Relaxed structures: Cmcm Fe3Al2Si4(010) on Pnma LaYO3(001)

3 cells of Fe3Al2Si4(010) on 2 of LaYO3(001), with [100] along [110]; the film is strained by −0.7% and −4.0% in the plane and +2.2% along its normal. The learned potential PET-MAD placed the film on the substrate, for up to three pairs of terminations. DFT then relaxed up to 6 Å on each side of the interface, with the rest of the substrate held and the rest of the film rigid, and the same atoms of each slab alone.

The strained slab of Cmcm Fe3Al2Si4(010) alone (24 Al, 36 Fe and 48 Si atoms), relaxed in r2SCAN+rVV10:
108
Lattice="6.0746 8.4871 0 -6.0746 8.4871 0 0 0 25.6" pbc="T T F"
Si -0.302 2.239 6.623
Si 1.736 5.055 6.582
Si 3.751 7.933 6.603
Al -0.432 4.506 7.827
Al 3.927 5.66 7.805
Al 1.565 7.282 7.827
Al 5.93 8.478 7.847
Al 1.907 2.851 7.861
Si -2.619 8.096 7.937
Al 3.596 10.131 7.898
Si 0.021 10.459 7.887
Si 2.132 13.366 7.898
Fe -2.244 5.906 9.149
Fe -4.383 7.13 9.147
Fe -0.281 12.852 9.144
Fe -0.286 2.249 9.182
Fe 1.756 5.067 9.202
Fe 3.726 7.904 9.194
Fe -0.383 8.517 9.156
Fe -2.28 10.055 9.159
Fe 1.734 11.443 9.162
Si -2.152 3.6 9.477
Si -0.065 6.331 9.525
Si 1.833 9.184 9.48
Si -4.478 9.407 9.471
Si -2.46 12.282 9.485
Si -0.493 15.083 9.486
Si -0.294 10.736 10.223
Si 1.728 13.555 10.234
Si -2.361 7.935 10.306
Si 0.737 3.652 10.522
Si 2.744 6.485 10.534
Si 4.764 9.317 10.513
Si -1.449 5.19 11.198
Si -5.22 7.789 11.183
Si 0.562 8 11.204
Si -3.18 10.637 11.187
Si 2.618 10.822 11.18
Si -1.143 13.448 11.189
Fe 0.725 1.532 11.614
Fe -1.296 2.957 11.615
Fe 2.758 4.371 11.636
Fe 4.761 7.197 11.63
Fe 2.734 8.604 11.624
Fe 0.73 5.765 11.652
Fe -3.346 6.47 11.681
Fe -1.29 9.339 11.687
Fe 0.731 12.133 11.682
Al -1.163 7.092 12.787
Al -3.48 8.715 12.77
Al 0.881 9.918 12.778
Al -1.45 11.549 12.785
Al 2.896 12.735 12.775
Al 0.57 14.369 12.784
Si 0.722 3.657 12.915
Si 2.747 6.486 12.915
Si 4.772 9.315 12.915
Si -3.326 6.485 14.037
Si -1.301 9.314 14.037
Si 0.724 12.143 14.037
Al 0.848 1.446 14.186
Al -1.43 3.041 14.189
Al 2.873 4.275 14.186
Al 0.595 5.87 14.189
Al 4.897 7.104 14.186
Al 2.62 8.699 14.189
Fe 0.72 3.657 15.263
Fe 2.745 6.486 15.263
Fe -1.295 7.19 15.299
Fe -3.338 8.613 15.297
Fe 4.77 9.315 15.263
Fe 0.729 10.019 15.299
Fe -1.313 11.441 15.297
Fe 2.754 12.848 15.299
Fe 0.712 14.271 15.297
Si -1.143 4.958 15.735
Si 0.882 7.787 15.735
Si -5.512 8.013 15.732
Si 2.907 10.616 15.735
Si -3.487 10.842 15.732
Si -1.462 13.671 15.732
Si -3.329 6.486 16.364
Si -1.304 9.315 16.364
Si 0.721 12.144 16.364
Si -0.292 2.243 16.919
Si 1.733 5.072 16.919
Si 3.758 7.901 16.919
Si -2.452 3.756 17.42
Si -0.427 6.585 17.42
Si -4.205 9.22 17.416
Si 1.598 9.414 17.42
Si -2.18 12.049 17.416
Si -0.155 14.878 17.416
Fe 1.777 2.927 17.761
Fe -0.333 4.388 17.766
Fe 3.802 5.756 17.761
Fe 1.692 7.217 17.766
Fe -2.316 7.903 17.753
Fe 5.827 8.585 17.761
Fe 3.717 10.046 17.766
Fe -0.291 10.732 17.753
Fe 1.734 13.561 17.753
Al -2.219 5.719 18.873
Al -4.442 7.259 18.871
Al -0.194 8.548 18.873
Al -2.417 10.088 18.871
Al 1.831 11.377 18.873
Al -0.392 12.917 18.871
